Relaxed structures from a DFT study of B on Si's site next to interstitial H in SiO2 (P3221)

They can include metastable forms and reference structures, such as a clean host or a free molecule. Learned potentials proposed many of the starting structures, and made any amorphous part.

A periodic cell (BHO96Si47, charge +1, net moment 1 μB), relaxed in HSE06:
145
Lattice="-12.4556 4.3147 0 -2.4911 -12.9442 0 7.4733 4.3147 10.9336" pbc="T T T"
Si -6.2 -10.714 0.029
Si -8.666 -6.418 0.005
Si -3.637 -6.399 0.005
Si -6.16 -2.057 0.001
Si -11.124 -2.029 0.009
O -7.206 -6.19 0.626
O -4.751 -10.502 0.703
O -12.186 -6.197 0.719
O -2.224 -6.086 0.706
O -9.704 -1.761 0.717
O -4.752 -1.744 0.712
O -7.256 2.548 0.748
O -12.284 2.583 0.712
O -2.258 -11.287 0.964
O -9.814 1.906 0.999
O -4.714 -6.833 1.125
O -12.19 -2.508 1.117
O -7.228 -2.516 1.119
O -2.285 -2.536 1.109
O -9.704 -6.849 1.163
O -4.767 1.823 1.176
Si -3.645 -10.97 1.777
Si -6.156 -6.588 1.792
Si -1.158 -6.554 1.819
Si -3.698 -2.251 1.819
Si -8.646 -2.248 1.831
Si -11.208 2.109 1.804
Si -11.118 -6.585 1.883
Si -6.177 2.104 1.893
O -6.638 -7.941 2.516
O -1.631 -7.928 2.512
O -9.133 -3.615 2.531
O -4.202 -3.616 2.501
O 0.803 -3.574 2.518
O -1.606 0.635 2.546
O -11.596 -7.947 2.585
O -6.683 0.75 2.59
O -3.416 -9.79 2.845
O -6.08 -5.406 2.885
O -1.039 -5.402 2.936
O -8.52 -1.09 2.945
O -3.541 -1.108 2.944
O 1.438 -1.071 2.923
O -11.002 -5.403 2.959
O -6.06 3.288 2.98
Si -2.566 -8.649 3.607
Si -5.126 -4.329 3.608
Si -0.12 -4.288 3.64
Si -2.597 -0.017 3.65
Si -7.553 -8.587 3.675
Si -10.06 -4.294 3.665
Si -7.607 0.006 3.686
Si -10.084 4.314 3.676
O -3.549 -7.578 4.307
O -11.014 -3.188 4.339
O -6.056 -3.238 4.344
O -3.529 1.12 4.3
O 1.42 1.109 4.341
O -8.399 -7.448 4.432
O -1.088 -3.22 4.364
O -8.563 1.082 4.401
O -4.179 -5.048 4.699
O 0.827 -4.973 4.749
O -1.649 -9.315 4.752
O -9.128 -4.967 4.797
O -6.671 -0.712 4.784
O -1.741 -0.721 4.825
O -9.191 3.602 4.806
O -4.117 3.628 4.753
Si -3.689 -6.407 5.41
Si 1.295 -6.344 5.45
Si -3.667 2.248 5.443
Si -8.605 -6.297 5.546
Si -6.223 -2.099 5.466
Si -1.253 -2.096 5.505
Si -8.701 2.241 5.515
Si 1.319 2.266 5.463
O -2.276 -6.122 6.139
O 2.757 2.503 6.139
O -4.816 -1.851 6.216
O -9.749 -1.763 6.172
O 0.159 -1.829 6.224
O -7.278 2.519 6.211
O -2.248 2.475 6.166
O -7.231 -5.958 6.333
O -4.759 -6.84 6.535
O -4.763 1.781 6.527
O 0.222 -6.811 6.561
O -7.293 -2.58 6.568
O -2.339 -2.594 6.618
O 2.674 -2.54 6.619
O 0.261 1.818 6.594
O -7.208 6.14 6.617
Si -1.208 -6.586 7.255
Si -8.7 -2.264 7.283
Si 1.255 -2.258 7.324
Si -3.733 -2.216 7.326
Si -1.173 2.049 7.284
Si 3.799 2.049 7.284
Si -6.156 2.074 7.278
Si -6.097 -6.493 7.357
O -1.679 -7.957 7.955
O 3.233 -7.913 8.012
O -6.619 0.714 8.009
O -1.62 0.683 8.013
O 3.312 0.678 7.975
O 0.765 -3.601 8.067
O -4.115 5.103 8.067
O -4.253 -3.509 8.222
O -1.097 -5.445 8.402
O 3.947 -5.416 8.383
O 1.4 -1.08 8.409
O -3.565 -1.032 8.386
O -5.967 3.245 8.367
O -1.08 3.218 8.394
O 3.871 3.206 8.407
O -5.757 -5.398 8.511
B -5.034 -4.364 9.04
Si 2.304 -8.632 9.116
Si -0.158 -4.359 9.137
Si -7.536 -0.038 9.09
Si -2.58 0.018 9.118
Si 2.391 -0.017 9.102
Si -5.071 4.348 9.121
Si -0.106 4.294 9.08
O 1.351 -7.557 9.845
O -5.867 -3.369 9.754
O -3.496 1.123 9.834
O 1.483 1.083 9.848
O -6.046 5.417 9.826
O -1.024 5.425 9.797
O -1.195 -3.337 9.872
O 4.015 -3.314 9.909
O -3.955 -4.926 10.11
H -3.146 -4.384 10.059
O -6.533 -0.836 10.093
O -1.682 -0.759 10.209
O 3.344 -0.766 10.164
O -4.145 3.644 10.239
O 0.812 3.606 10.204
O 5.752 3.623 10.217
O 0.786 -5.036 10.251
Si -6.1 -2.131 10.907
Si 6.239 2.264 10.926
Si -1.154 6.534 10.929

A periodic cell (BHO96Si47), relaxed in HSE06:
145
Lattice="-12.4556 4.3147 0 -2.4911 -12.9442 0 7.4733 4.3147 10.9336" pbc="T T T"
Si -6.143 -10.723 0.048
Si -8.662 -6.406 -0.001
Si -3.669 -6.387 0.008
Si -1.192 -2.062 0.017
Si -8.57 2.235 0.04
O -12.198 -6.228 0.599
O -4.69 -10.459 0.685
O -7.219 -6.152 0.66
O -2.244 -6.116 0.704
O -9.716 -1.796 0.662
O -4.736 -1.771 0.695
O -12.224 2.519 0.713
O -7.133 2.358 0.751
O -2.219 -11.244 1.031
O -9.71 -6.845 1.14
O -4.733 -6.834 1.135
O -12.207 -2.502 1.1
O -7.228 -2.505 1.116
O -2.254 -2.516 1.14
O -9.719 1.856 1.097
O -4.642 1.756 1.232
Si -3.607 -10.93 1.79
Si -11.165 -6.58 1.784
Si -6.168 -6.575 1.813
Si -1.166 -6.551 1.82
Si -8.663 -2.239 1.798
Si -3.682 -2.236 1.822
Si -11.139 2.089 1.82
Si -6.083 1.992 1.909
O -6.657 -7.928 2.531
O -9.146 -3.593 2.522
O -4.191 -3.596 2.514
O -1.612 0.675 2.544
O -11.62 -7.907 2.567
O -1.641 -7.895 2.565
O 0.857 -3.586 2.552
O -6.561 0.646 2.646
O -11.067 -5.357 2.835
O -3.448 -9.753 2.884
O -6.065 -5.395 2.908
O -1.029 -5.375 2.911
O -8.556 -1.055 2.887
O -3.542 -1.078 2.933
O 1.438 -1.066 2.932
O -6.01 3.198 2.977
Si -2.587 -8.626 3.646
Si -10.114 -4.305 3.599
Si -5.113 -4.309 3.624
Si -0.096 -4.291 3.646
Si -2.586 0.004 3.644
Si -7.571 -8.624 3.663
Si -7.626 0 3.667
Si -10.088 4.341 3.657
O -11.047 -3.21 4.322
O -8.564 1.136 4.316
O -3.513 1.133 4.32
O -3.567 -7.561 4.364
O -8.514 -7.533 4.373
O -6.046 -3.218 4.356
O -1.056 -3.214 4.362
O 1.415 1.122 4.351
O -9.204 -5.034 4.713
O -4.153 -5.02 4.704
O -1.668 -9.306 4.785
O 0.823 -5.003 4.766
O -6.802 -0.732 4.835
O -1.712 -0.714 4.798
O -9.177 3.642 4.789
O -4.125 3.646 4.772
Si -8.67 -6.355 5.463
Si -3.688 -6.369 5.452
Si 1.297 -6.38 5.453
Si -6.221 -2.079 5.481
Si -1.255 -2.091 5.5
Si -8.703 2.261 5.466
Si -3.67 2.263 5.457
Si 1.298 2.267 5.48
O -9.726 -1.828 6.149
O -2.255 -6.112 6.15
O -7.256 -6.038 6.164
O -4.804 -1.724 6.156
O -7.285 2.501 6.184
O -2.263 2.511 6.195
O 2.727 2.512 6.177
O 0.139 -1.836 6.263
O -4.773 1.78 6.528
O 0.232 -6.839 6.576
O -4.763 -6.749 6.589
O -7.247 -2.604 6.613
O -2.365 -2.593 6.567
O 2.664 -2.538 6.556
O 0.234 1.799 6.598
O -7.234 6.125 6.592
Si -1.198 -6.587 7.271
Si -6.171 -6.422 7.304
Si -8.674 -2.27 7.289
Si -3.776 -2.257 7.278
Si 1.271 -2.276 7.319
Si -1.191 2.046 7.304
Si -6.169 2.083 7.27
Si 3.794 2.051 7.295
O -1.696 -7.948 7.97
O 3.27 -7.917 8.028
O -4.398 -3.584 7.954
O -6.627 0.748 8.043
O -1.669 0.673 7.997
O 3.316 0.682 7.995
O 0.833 -3.635 8.07
O -4.139 5.182 8.071
O -5.982 3.297 8.312
O -1.057 -5.442 8.407
O 3.94 -5.384 8.351
O -6.067 -5.21 8.364
O -3.558 -1.119 8.398
O 1.439 -1.106 8.414
O -1.067 3.199 8.424
O 3.912 3.203 8.418
B -5.479 -4.022 8.69
Si 2.352 -8.642 9.135
Si -0.116 -4.362 9.146
Si -7.574 -0.002 9.108
Si -2.612 -0.026 9.103
Si 2.386 -0.011 9.116
Si -0.12 4.308 9.108
Si -5.075 4.37 9.097
O -6.071 -3.244 9.643
O -1.117 -3.299 9.849
O 3.931 -3.246 9.845
O -3.544 1.074 9.815
O 1.452 1.089 9.83
O -1.042 5.409 9.833
O 1.402 -7.56 9.857
O -6.06 5.393 9.855
H -3.136 -4.477 9.984
O -6.646 -0.746 10.195
O -1.673 -0.743 10.203
O 3.322 -0.715 10.222
O -4.146 3.611 10.177
O 0.835 3.616 10.207
O 5.79 3.61 10.237
O 0.79 -5.057 10.283
O -3.905 -4.942 10.326
Si -6.153 -2.151 10.819
Si -3.673 2.257 10.903
Si 1.316 2.261 10.929

A periodic cell (BHO96Si47, charge +1, net moment 1 μB), relaxed in DD-r2SCAN (41.7% exact exchange):
145
Lattice="-12.2604 4.2471 0 -2.4521 -12.7414 0 7.3562 4.2471 10.7833" pbc="T T T"
Si -6.099 -10.51 0.017
Si -13.374 -6.277 0.035
Si -8.522 -6.286 0.008
Si -3.58 -6.263 0.015
Si -10.951 -2 0.001
O -7.056 -6.092 0.593
O -4.644 -10.312 0.653
O -11.959 -6.079 0.697
O -2.149 -5.988 0.664
O -9.518 -1.755 0.661
O -4.636 -1.723 0.657
O -7.101 2.519 0.681
O -12.06 2.565 0.67
O -2.199 -11.096 1.028
O -9.622 1.904 1.003
O -11.965 -2.497 1.134
O -7.074 -2.474 1.142
O -2.21 -2.491 1.141
O -9.514 -6.737 1.182
O -4.601 -6.715 1.161
O -4.656 1.797 1.181
Si -3.614 -10.804 1.771
Si -6.055 -6.504 1.78
Si -1.133 -6.483 1.796
Si -8.507 -2.239 1.804
Si -3.642 -2.241 1.798
Si -11.026 2.06 1.771
Si -10.931 -6.502 1.872
Si -6.079 2.054 1.852
O -1.649 -7.856 2.435
O -4.174 -3.606 2.428
O 0.772 -3.566 2.424
O -11.443 -7.87 2.506
O -6.558 -7.859 2.455
O -9.016 -3.601 2.468
O -1.653 0.592 2.467
O -6.615 0.702 2.499
O -3.433 -9.665 2.872
O -6.025 -5.361 2.899
O -1.038 -5.369 2.936
O -8.427 -1.108 2.934
O -3.541 -1.137 2.949
O 1.384 -1.102 2.928
O -10.852 -5.364 2.978
O -6.001 3.202 2.962
Si -7.473 -8.453 3.626
Si -2.575 -8.508 3.568
Si -5.087 -4.253 3.569
Si -9.928 -4.224 3.627
Si -0.137 -4.22 3.579
Si -7.523 0.01 3.626
Si -2.611 -0.02 3.604
Si -9.959 4.246 3.626
O -3.528 -7.401 4.217
O -1.084 -3.12 4.246
O -3.527 1.132 4.219
O 1.37 1.142 4.231
O -8.306 -7.288 4.331
O -10.874 -3.099 4.25
O -5.999 -3.135 4.253
O -8.463 1.116 4.291
O -1.665 -9.126 4.729
O -4.148 -4.914 4.686
O 0.802 -4.846 4.713
O -6.595 -0.649 4.75
O -4.098 3.606 4.735
O -9.004 -4.838 4.78
O -1.729 -0.66 4.776
O -9.077 3.595 4.784
Si -3.623 -6.269 5.347
Si 1.29 -6.214 5.377
Si -6.099 -2.023 5.397
Si -1.21 -2.031 5.412
Si -8.554 2.232 5.434
Si -3.609 2.232 5.378
Si 1.297 2.252 5.385
Si -8.464 -6.176 5.475
O -2.192 -6.017 6.017
O -9.54 -1.735 6.043
O -2.17 2.442 6.035
O 2.744 2.467 6.02
O -4.67 -1.796 6.074
O 0.222 -1.782 6.073
O -7.113 2.483 6.072
O -7.076 -5.87 6.222
O -4.632 -6.732 6.499
O 0.269 -6.685 6.518
O -7.112 -2.51 6.537
O -2.232 -2.545 6.545
O -4.64 1.755 6.503
O 0.291 1.767 6.531
O 2.687 -2.503 6.57
O -7.064 6.042 6.563
Si -1.178 -6.5 7.157
Si -3.656 -2.255 7.213
Si -8.548 -2.25 7.183
Si 1.247 -2.241 7.21
Si -6.06 2.018 7.182
Si -1.153 1.979 7.177
Si 3.738 1.997 7.183
Si -5.994 -6.426 7.271
O -1.675 -7.876 7.801
O -1.65 0.616 7.848
O 3.228 0.63 7.832
O 3.165 -7.838 7.853
O 0.708 -3.582 7.895
O -6.567 0.657 7.851
O -4.087 4.964 7.917
O -4.209 -3.572 7.951
O -1.119 -5.401 8.332
O 3.835 -5.378 8.324
O -3.53 -1.123 8.335
O 1.349 -1.109 8.332
O -5.932 3.15 8.304
O -1.082 3.111 8.311
O 3.774 3.123 8.322
O -5.701 -5.379 8.469
B -4.901 -4.346 8.837
Si -0.133 4.222 8.945
Si 2.236 -8.492 8.982
Si -0.193 -4.282 9.004
Si -7.472 -0.03 8.965
Si -2.583 -0.009 8.984
Si 2.313 -0.011 8.978
Si -5.034 4.27 9.002
O -5.843 -3.279 9.619
O -3.49 1.121 9.65
O -1.041 5.377 9.607
O 1.308 -7.381 9.659
O -1.212 -3.238 9.703
O 3.904 -3.206 9.734
O 1.41 1.112 9.664
O -5.981 5.372 9.664
H -3.082 -4.259 9.891
O -3.886 -4.795 9.953
O -6.469 -0.769 9.999
O 0.747 -4.899 10.138
O -1.67 -0.692 10.111
O 3.254 -0.693 10.079
O -4.118 3.608 10.137
O 0.771 3.599 10.103
O 5.624 3.611 10.113
Si -1.125 6.461 10.749
Si 1.295 2.248 10.781
Si 6.141 2.257 10.782

A periodic cell (BHO96Si47), relaxed in DD-r2SCAN (41.7% exact exchange):
145
Lattice="-12.2604 4.2471 0 -2.4521 -12.7414 0 7.3562 4.2471 10.7833" pbc="T T T"
Si -6.038 -10.535 0.044
Si -8.514 -6.281 0.005
Si -3.595 -6.264 0.012
Si -6.052 -1.998 -0.001
Si -1.165 -2.001 0.022
Si -8.426 2.235 0.031
O -4.577 -10.3 0.643
O -11.964 -6.13 0.564
O -7.061 -6.058 0.622
O -9.513 -1.763 0.624
O -2.158 -6.019 0.659
O -4.618 -1.74 0.651
O -6.976 2.336 0.692
O -11.99 2.485 0.67
O -2.142 -11.083 1.055
O -11.962 -2.466 1.131
O -7.068 -2.471 1.144
O -9.521 1.835 1.119
O -9.515 -6.738 1.164
O -4.61 -6.728 1.16
O -2.175 -2.476 1.168
O -4.533 1.717 1.238
Si -3.543 -10.789 1.768
Si -10.98 -6.506 1.766
Si -6.058 -6.499 1.792
Si -1.132 -6.476 1.799
Si -8.513 -2.233 1.781
Si -3.616 -2.226 1.801
Si -10.954 2.033 1.797
Si -5.981 1.936 1.871
O -9.029 -3.59 2.446
O -4.151 -3.586 2.44
O -6.569 -7.854 2.463
O -11.46 -7.839 2.495
O -1.635 -7.824 2.487
O -1.617 0.616 2.477
O -11.44 0.668 2.475
O -6.498 0.592 2.554
O -10.924 -5.324 2.847
O -3.422 -9.646 2.886
O -5.997 -5.356 2.911
O -1.039 -5.339 2.918
O -8.448 -1.097 2.905
O -3.522 -1.107 2.939
O 1.387 -1.1 2.941
O -5.938 3.102 2.967
Si -7.48 -8.495 3.612
Si -2.57 -8.497 3.596
Si -9.984 -4.242 3.554
Si -5.062 -4.243 3.576
Si -0.12 -4.226 3.597
Si -7.53 -0.005 3.62
Si -2.578 0 3.601
Si -9.954 4.264 3.613
O -10.899 -3.118 4.227
O -3.491 1.149 4.231
O -8.45 1.151 4.229
O -8.409 -7.377 4.271
O -3.53 -7.403 4.265
O -5.979 -3.125 4.257
O -1.065 -3.124 4.263
O 1.372 1.139 4.261
O -9.083 -4.912 4.694
O -4.113 -4.898 4.684
O 0.789 -4.881 4.742
O -4.091 3.624 4.749
O -1.662 -9.124 4.756
O -6.695 -0.671 4.805
O -1.71 -0.663 4.774
O -9.051 3.619 4.766
Si 1.288 -6.258 5.38
Si -8.521 -6.237 5.389
Si -3.615 -6.249 5.379
Si -6.105 -2.021 5.406
Si -1.218 -2.037 5.427
Si -8.545 2.243 5.397
Si -3.597 2.247 5.388
Si 1.295 2.251 5.408
O -2.175 -6.014 6.035
O -7.092 -5.946 6.041
O -9.528 -1.799 6.03
O -4.676 -1.707 6.042
O 0.196 -1.805 6.131
O -7.11 2.461 6.06
O -2.169 2.472 6.064
O 2.737 2.474 6.055
O -4.64 -6.657 6.534
O 0.274 -6.735 6.524
O -2.272 -2.555 6.523
O 2.683 -2.502 6.516
O -4.636 1.752 6.497
O -7.07 6.021 6.542
O -7.087 -2.556 6.555
O 0.285 1.769 6.553
Si -1.166 -6.507 7.176
Si -6.06 -6.352 7.204
Si -8.526 -2.262 7.19
Si 1.27 -2.264 7.221
Si -3.698 -2.247 7.187
Si -6.055 2.019 7.18
Si -1.155 1.993 7.204
Si 3.751 1.992 7.196
O -1.689 -7.867 7.829
O -4.335 -3.572 7.82
O 3.241 0.626 7.849
O 3.201 -7.848 7.872
O 0.795 -3.622 7.92
O -1.664 0.624 7.852
O -6.549 0.678 7.89
O -4.102 5.049 7.918
O -1.066 -5.398 8.334
O 3.844 -5.351 8.286
O -5.991 -5.172 8.285
O -3.527 -1.138 8.326
O 1.39 -1.131 8.343
O -1.079 3.114 8.344
O 3.827 3.106 8.343
O -5.92 3.19 8.26
B -5.408 -3.98 8.57
Si 2.289 -8.508 9.007
Si -0.14 -4.295 9.025
Si -7.483 -0.013 8.989
Si -2.595 -0.021 8.982
Si 2.322 -0.011 8.994
Si -0.149 4.244 8.985
Si -5.027 4.299 8.982
O -5.994 -3.166 9.483
O -3.51 1.105 9.645
O 1.356 -7.395 9.673
O -1.124 -3.207 9.683
O 3.849 -3.157 9.677
O 1.404 1.113 9.659
O -5.995 5.357 9.684
O -1.053 5.377 9.656
H -3.109 -4.334 9.852
O -6.564 -0.709 10.096
O -1.666 -0.686 10.106
O 3.25 -0.662 10.123
O -4.105 3.605 10.092
O 0.788 3.602 10.113
O 5.671 3.602 10.143
O 0.758 -4.933 10.183
O -3.854 -4.804 10.215
Si -6.043 -2.109 10.676
Si -3.598 2.249 10.762

A periodic cell (BHO96Si47), relaxed in r2SCAN:
145
Lattice="-12.2978 4.2601 0 -2.4596 -12.7802 0 7.3787 4.2601 10.8319" pbc="T T T"
Si -6.05 -10.557 0.04
Si -8.535 -6.286 0.008
Si -3.6 -6.271 0.01
Si -6.066 -1.995 0
Si -1.161 -1.991 0.022
Si -8.446 2.252 0.032
O -11.975 -6.137 0.547
O -4.567 -10.322 0.622
O -7.056 -6.064 0.605
O -2.135 -6.027 0.636
O -9.514 -1.753 0.609
O -4.605 -1.736 0.632
O -11.995 2.506 0.646
O -6.967 2.353 0.664
O -2.123 -11.128 1.084
O -9.519 -6.763 1.195
O -4.596 -6.758 1.187
O -11.969 -2.484 1.161
O -7.063 -2.491 1.174
O -2.152 -2.487 1.197
O -9.523 1.827 1.152
O -4.519 1.707 1.259
Si -3.551 -10.833 1.777
Si -11.009 -6.537 1.777
Si -6.068 -6.529 1.801
Si -1.13 -6.509 1.806
Si -8.533 -2.252 1.792
Si -3.62 -2.243 1.809
Si -10.983 2.027 1.806
Si -5.993 1.93 1.873
O -9.065 -3.633 2.432
O -4.164 -3.628 2.426
O -11.499 -7.897 2.484
O -6.59 -7.907 2.452
O -1.646 -7.882 2.467
O -11.488 0.64 2.46
O -6.527 0.563 2.534
O -1.629 0.588 2.467
O -3.461 -9.695 2.925
O -10.984 -5.361 2.889
O -6.034 -5.391 2.948
O -8.494 -1.125 2.95
O -1.071 -5.379 2.957
O -3.559 -1.129 2.977
O 1.367 -1.125 2.98
O -5.976 3.091 2.998
Si -7.516 -8.522 3.626
Si -2.59 -8.524 3.61
Si -10.029 -4.256 3.572
Si -5.087 -4.254 3.592
Si -0.139 -4.241 3.613
Si -7.561 -0.005 3.636
Si -2.601 -0.001 3.619
Si -9.997 4.274 3.63
O -10.957 -3.108 4.224
O -6.018 -3.111 4.249
O -8.493 1.171 4.226
O -3.526 1.17 4.23
O -8.462 -7.384 4.262
O -3.559 -7.404 4.259
O -1.097 -3.117 4.26
O 1.355 1.158 4.257
O -9.115 -4.898 4.74
O -4.13 -4.881 4.732
O -1.67 -9.124 4.797
O 0.784 -4.867 4.785
O -6.708 -0.637 4.848
O -1.722 -0.638 4.82
O -9.083 3.656 4.812
O -4.112 3.663 4.795
Si -3.619 -6.256 5.403
Si 1.296 -6.265 5.404
Si -8.542 -6.248 5.41
Si -6.114 -2.013 5.428
Si -8.561 2.259 5.423
Si -3.6 2.266 5.413
Si 1.307 2.269 5.431
Si -1.216 -2.034 5.452
O -7.085 -5.96 6.039
O -2.154 -6.021 6.041
O -9.533 -1.792 6.033
O -4.66 -1.705 6.05
O 0.229 -1.801 6.128
O -7.099 2.48 6.063
O -2.143 2.492 6.063
O 2.775 2.492 6.057
O 0.301 -6.765 6.578
O -4.626 -6.692 6.585
O -7.084 -2.567 6.599
O -2.249 -2.572 6.583
O 2.725 -2.523 6.572
O -4.617 1.751 6.558
O 0.316 1.766 6.605
O -7.063 6.026 6.593
Si -1.164 -6.536 7.21
Si -6.072 -6.384 7.233
Si -8.548 -2.279 7.218
Si -3.702 -2.264 7.225
Si -6.066 2.014 7.216
Si -1.151 1.991 7.234
Si 3.769 1.988 7.227
Si 1.282 -2.282 7.252
O -1.698 -7.918 7.844
O -4.35 -3.61 7.842
O 3.208 -7.905 7.877
O 0.792 -3.662 7.931
O -6.573 0.646 7.898
O -1.673 0.6 7.863
O 3.245 0.6 7.86
O -4.119 5.032 7.93
O 3.829 -5.388 8.347
O -6.031 -5.204 8.339
O -5.965 3.177 8.33
O -1.094 -5.431 8.395
O -3.561 -1.155 8.39
O 1.371 -1.153 8.402
O -1.105 3.108 8.403
O 3.818 3.096 8.402
B -5.437 -3.999 8.605
Si 2.285 -8.532 9.044
Si -7.519 -0.016 9.028
Si -2.614 -0.016 9.023
Si 2.316 -0.01 9.034
Si -5.057 4.313 9.026
Si -0.163 4.259 9.027
Si -0.153 -4.306 9.067
O -6.03 -3.164 9.512
O 1.34 -7.395 9.686
O -1.15 -3.196 9.708
O 3.839 -3.147 9.695
O -3.541 1.133 9.666
O 1.383 1.135 9.679
O -6.037 5.397 9.703
O -1.082 5.413 9.677
H -3.129 -4.32 9.912
O -6.59 -0.686 10.165
O -1.673 -0.654 10.175
O 3.255 -0.633 10.191
O 0.783 3.641 10.183
O 5.685 3.648 10.211
O -4.123 3.65 10.168
O 0.756 -4.918 10.252
O -3.883 -4.791 10.289
Si -6.056 -2.107 10.725
Si -3.602 2.27 10.814

A periodic cell (BHO96Si47, charge +1, net moment 1 μB), relaxed in HSEsol:
145
Lattice="-12.3311 4.2716 0 -2.4662 -12.8149 0 7.3987 4.2716 10.8366" pbc="T T T"
Si -6.138 -10.588 0.024
Si -8.584 -6.343 0.011
Si -3.592 -6.312 0.006
Si -11.004 -1.983 0.008
Si -6.092 -2.015 0.001
O -7.102 -6.141 0.575
O -4.671 -10.388 0.652
O -12.024 -6.136 0.682
O -2.162 -6.016 0.667
O -9.566 -1.732 0.672
O -4.664 -1.725 0.668
O -7.138 2.532 0.7
O -12.128 2.568 0.665
O -2.203 -11.19 0.98
O -9.677 1.904 1.023
O -4.631 -6.761 1.15
O -12.026 -2.485 1.142
O -7.117 -2.489 1.148
O -2.222 -2.512 1.145
O -9.566 -6.781 1.207
O -4.681 1.795 1.2
Si -3.607 -10.88 1.751
Si -6.091 -6.541 1.771
Si -1.136 -6.506 1.803
Si -8.555 -2.24 1.816
Si -3.658 -2.247 1.807
Si -11.093 2.077 1.783
Si -11.003 -6.538 1.877
Si -6.109 2.067 1.874
O -1.632 -7.889 2.449
O -4.185 -3.618 2.446
O -11.502 -7.909 2.535
O -6.588 -7.899 2.462
O -9.07 -3.613 2.473
O 0.774 -3.574 2.455
O -1.625 0.591 2.482
O -6.646 0.71 2.53
O -3.41 -9.727 2.848
O -6.063 -5.378 2.882
O -1.055 -5.383 2.948
O 1.383 -1.092 2.935
O -10.93 -5.378 2.975
O -8.474 -1.11 2.956
O -3.549 -1.129 2.956
O -6.026 3.226 2.984
Si -2.568 -8.562 3.568
Si -7.502 -8.497 3.643
Si -5.114 -4.282 3.574
Si -9.989 -4.246 3.634
Si -0.143 -4.241 3.605
Si -2.605 -0.014 3.614
Si -10.017 4.273 3.648
Si -7.567 0.013 3.652
O -3.547 -7.466 4.221
O -3.528 1.145 4.228
O -6.038 -3.165 4.266
O -1.108 -3.151 4.287
O -10.94 -3.12 4.267
O -8.518 1.115 4.324
O 1.37 1.141 4.262
O -8.342 -7.334 4.358
O -1.661 -9.177 4.744
O -4.178 -4.961 4.694
O 0.801 -4.877 4.739
O -4.097 3.633 4.75
O -9.058 -4.872 4.788
O -6.637 -0.659 4.778
O -1.745 -0.67 4.809
O -9.139 3.608 4.812
Si -3.655 -6.328 5.355
Si 1.285 -6.257 5.401
Si -6.161 -2.052 5.414
Si -1.234 -2.05 5.45
Si -3.626 2.245 5.396
Si 1.307 2.268 5.411
Si -8.515 -6.209 5.499
Si -8.618 2.239 5.471
O -2.226 -6.057 6.045
O 2.762 2.488 6.047
O -4.729 -1.816 6.109
O 0.195 -1.798 6.128
O -9.615 -1.743 6.081
O -7.176 2.502 6.121
O -2.188 2.453 6.077
O -7.126 -5.884 6.254
O -4.679 -6.793 6.503
O 0.252 -6.736 6.538
O -7.18 -2.552 6.55
O -4.681 1.761 6.507
O -2.28 -2.562 6.588
O 2.679 -2.527 6.601
O 0.295 1.794 6.568
O -7.107 6.077 6.59
Si -1.199 -6.539 7.185
Si -8.611 -2.264 7.218
Si -6.095 2.032 7.214
Si -1.154 2.006 7.219
Si 3.76 2.012 7.215
Si -6.03 -6.45 7.297
Si 1.241 -2.253 7.26
Si -3.694 -2.2 7.252
O -1.687 -7.92 7.844
O 3.176 -7.881 7.9
O -1.622 0.632 7.907
O 3.25 0.635 7.865
O -6.585 0.659 7.891
O 0.707 -3.596 7.963
O -4.109 5.012 7.957
O -4.247 -3.501 8.097
O -3.57 -1.046 8.345
O -5.947 3.17 8.339
O -1.135 -5.428 8.359
O 3.865 -5.403 8.351
O 1.352 -1.103 8.372
O -1.097 3.146 8.356
O 3.793 3.139 8.364
O -5.706 -5.392 8.482
Si 2.247 -8.547 9.032
B -4.991 -4.333 8.972
Si -7.491 -0.045 9.007
Si -2.581 0.02 9.038
Si 2.337 -0.014 9.02
Si -0.13 4.248 8.998
Si -5.057 4.303 9.043
Si -0.204 -4.32 9.059
O -5.825 -3.326 9.644
O 1.302 -7.443 9.716
O 1.43 1.106 9.725
O -3.487 1.154 9.71
O -6.027 5.396 9.707
O -1.043 5.4 9.675
O -1.25 -3.291 9.767
O 3.948 -3.247 9.788
O -3.905 -4.836 10.026
H -3.089 -4.295 9.952
O -6.483 -0.802 10.028
O 3.291 -0.713 10.108
O 0.787 3.612 10.148
O 0.742 -4.948 10.193
O -1.692 -0.721 10.155
O 5.659 3.626 10.164
O -4.129 3.653 10.186
Si -6.025 -2.107 10.803
Si 6.176 2.262 10.832
Si -1.129 6.493 10.821
